Relaxed structures: P4132 Mo3Al2C(110) on Fm-3m Th(111)

2 cells of Mo3Al2C(110) on 12 of Th(111), with [001] along [10-1]; the film is strained by +3.7% and −4.7% in the plane and −0.1% along its normal. The learned potential PET-MAD placed the film on the substrate, for up to three pairs of terminations. DFT then relaxed up to 6 Å on each side of the interface, with the rest of the substrate held and the rest of the film rigid, and the same atoms of each slab alone.

The strained slab of P4132 Mo3Al2C(110) alone (48 Al, 24 C and 72 Mo atoms), relaxed in r2SCAN+rVV10:
144
Lattice="-7.102 0 0 0 -18.4515 0 0 0 26.88" pbc="T T F"
Al -2.435 -16.766 6.491
Al -2.454 -13.937 6.491
Al -2.435 -7.54 6.492
Al -2.454 -4.711 6.491
Mo -3.496 -11.373 6.872
Mo -1.395 -10.103 6.872
Mo -3.496 -2.147 6.872
Mo -1.395 -0.878 6.872
Al -6.5 -11.939 7.481
Al -5.494 -9.541 7.482
Al -6.5 -2.713 7.481
Al -5.494 -0.315 7.482
Mo -4.924 -16.191 7.607
Mo -7.069 -14.515 7.609
Mo -4.924 -6.965 7.608
Mo -7.069 -5.289 7.608
Al -0.344 -17.119 8.082
Al -4.547 -13.586 8.081
Al -0.344 -7.893 8.082
Al -4.547 -4.36 8.081
C -2.446 -10.739 8.551
C -2.446 -1.513 8.551
Mo -2.952 -17.96 8.891
Mo -2.444 -15.352 8.946
Mo -1.943 -12.744 8.892
Mo -2.952 -8.734 8.891
Mo -2.445 -6.126 8.946
Mo -1.942 -3.518 8.891
Mo -4.355 -11.181 9.396
Mo -0.537 -10.298 9.393
Mo -4.355 -1.955 9.396
Mo -0.537 -1.072 9.393
C -4.238 -16.403 9.495
C -0.655 -14.295 9.495
C -4.238 -7.178 9.495
C -0.655 -5.07 9.495
Mo -6 -15.353 10.026
Mo -6 -6.127 10.026
Mo -5.475 -17.974 10.271
Mo -6.521 -12.727 10.275
Mo -5.475 -8.749 10.271
Mo -6.522 -3.501 10.275
Al -1.049 -17.151 10.662
Al -3.846 -13.554 10.662
C -5.995 -10.738 10.716
Al -1.049 -7.926 10.662
Al -3.846 -4.329 10.662
C -5.995 -1.513 10.716
Al -2.006 -11.919 11.383
Al -2.891 -9.558 11.383
Al -2.006 -2.694 11.383
Al -2.891 -0.333 11.383
Mo -3.642 -16.129 11.522
Mo -1.252 -14.576 11.522
Mo -3.642 -6.903 11.522
Mo -1.252 -5.35 11.522
Mo -4.774 -11.514 12.283
Mo -0.123 -9.971 12.276
Mo -4.774 -2.288 12.283
Mo -0.123 -0.745 12.276
Al -6.442 -16.528 12.469
Al -5.557 -14.178 12.468
Al -6.442 -7.303 12.469
Al -5.557 -4.952 12.468
Al -4.642 -18.189 13.115
Al -0.259 -12.515 13.118
Al -4.642 -8.964 13.115
Al -0.259 -3.29 13.118
C -2.445 -15.354 13.151
C -2.445 -6.128 13.151
Mo -1.905 -17.329 13.54
Mo -2.987 -13.376 13.535
Mo -1.905 -8.103 13.54
Mo -2.987 -4.15 13.535
Mo -2.449 -10.738 13.832
Mo -2.449 -1.512 13.832
Mo -4.22 -15.797 14.331
Mo -0.671 -14.909 14.337
C -4.222 -11.83 14.336
C -0.666 -9.648 14.328
Mo -4.22 -6.572 14.331
Mo -0.671 -5.684 14.337
C -4.222 -2.604 14.336
C -0.666 -0.422 14.328
Mo -5.998 -10.742 14.835
Mo -5.998 -1.517 14.835
Mo -6.545 -17.325 15.14
Mo -5.454 -13.376 15.132
Mo -6.545 -8.099 15.14
Mo -5.454 -4.15 15.132
Al -3.794 -18.176 15.533
C -5.999 -15.35 15.514
Al -1.101 -12.526 15.535
Al -3.794 -8.95 15.533
C -5.999 -6.124 15.514
Al -1.101 -3.3 15.535
Al -2.025 -16.52 16.198
Al -2.871 -14.18 16.2
Al -2.025 -7.295 16.198
Al -2.871 -4.954 16.2
Mo -3.652 -11.476 16.383
Mo -1.243 -9.997 16.376
Mo -3.652 -2.25 16.383
Mo -1.243 -0.771 16.376
Mo -4.776 -16.115 17.111
Mo -0.121 -14.586 17.113
Mo -4.776 -6.89 17.111
Mo -0.121 -5.361 17.113
Al -6.428 -11.92 17.209
Al -5.567 -9.556 17.208
Al -6.428 -2.694 17.209
Al -5.567 -0.331 17.208
Al -0.28 -17.122 17.906
Al -4.613 -13.58 17.906
Al -0.28 -7.896 17.906
Al -4.613 -4.354 17.906
C -2.448 -10.735 18.148
C -2.448 -1.509 18.148
Mo -3.002 -18.011 18.326
Mo -1.894 -12.684 18.326
Mo -3.002 -8.785 18.326
Mo -1.894 -3.459 18.326
Mo -2.445 -15.352 18.758
Mo -2.445 -6.126 18.758
Mo -4.375 -11.16 19.065
Mo -0.522 -10.315 19.066
Mo -4.375 -1.934 19.065
Mo -0.522 -1.089 19.066
C -4.168 -16.501 19.234
C -0.729 -14.194 19.24
C -4.168 -7.275 19.234
C -0.729 -4.969 19.24
Mo -5.998 -15.351 19.515
Mo -5.998 -6.126 19.515
Mo -5.523 -17.984 19.684
Mo -6.468 -12.716 19.684
Mo -5.523 -8.758 19.684
Mo -6.468 -3.49 19.684
Al -1.036 -17.212 20.342
Al -3.858 -13.487 20.344
C -6.001 -10.736 20.288
Al -1.036 -7.986 20.342
Al -3.858 -4.261 20.344
C -6.001 -1.51 20.288
